Relaxed crystal structures

Mn3RhO6 (P1), relaxed in r2SCAN+U:
{"group": "P1", "cell": {"a": 5.1, "b": 4.976, "c": 5.465, "alpha": 115.86, "beta": 118.22, "gamma": 62.71}, "sites": [["Mn", "1a", 0.3475, 0.8435, 0.046], ["Mn", "1a", 0.8476, 0.3541, 0.5693], ["Mn", "1a", 0.157, 0.6419, 0.4464], ["Rh", "1a", 0.6611, 0.1569, 0.9765], ["O", "1a", 0.0671, 0.9298, 0.2433], ["O", "1a", 0.9418, 0.0749, 0.77], ["O", "1a", 0.5389, 0.7561, 0.7536], ["O", "1a", 0.7625, 0.5541, 0.2693], ["O", "1a", 0.4611, 0.2251, 0.2568], ["O", "1a", 0.252, 0.4532, 0.7642]]}

MnRhO3 (R3), relaxed in r2SCAN+U:
{"group": "R3", "cell": {"a": 5.098, "c": 13.911}, "sites": [["Mn", "3a", 0, 0, 0.351], ["Mn", "3a", 0, 0, 0.8464], ["Rh", "3a", 0, 0, 0.1543], ["Rh", "3a", 0, 0, 0.6522], ["O", "9b", 0.3163, 0.0092, 0.2479], ["O", "9b", 0.7027, 0.0023, 0.7523]]}

MnRhO3 (R3), relaxed in HSE06:
{"group": "R3", "cell": {"a": 5.069, "c": 13.865}, "sites": [["Mn", "3a", 0, 0, 0.352], ["Mn", "3a", 0, 0, 0.8407], ["Rh", "3a", 0, 0, 0.1526], ["Rh", "3a", 0, 0, 0.648], ["O", "9b", 0.3269, 0.0126, 0.2406], ["O", "9b", 0.7085, -0.0044, 0.7504]]}

MnRhO3 (C2), relaxed in r2SCAN+U:
{"group": "C2", "cell": {"a": 8.977, "b": 4.972, "c": 5.418, "beta": 119.79}, "sites": [["Mn", "4c", 0.1035, 0, 0.2995], ["Rh", "4c", 0.0981, 0.499, 0.792], ["O", "2a", 0, 0.7049, 0], ["O", "2b", 0, 0.8095, 0.5], ["O", "4c", 0.1441, 0.3442, 0.4854], ["O", "4c", 0.1618, 0.1514, 0.0166]]}

MnRhO3 (Pna21), relaxed in r2SCAN+U:
{"group": "Pna2_1", "cell": {"a": 5.273, "b": 5.248, "c": 7.28}, "sites": [["Mn", "4a", 0.0364, 0.5036, 0.106], ["Rh", "4a", 0.9745, 0.0022, 0.8931], ["O", "4a", 0.1122, 0.359, 0.8455], ["O", "4a", 0.8844, 0.1316, 0.1483], ["O", "4a", 0.2739, 0.8103, -0.008]]}
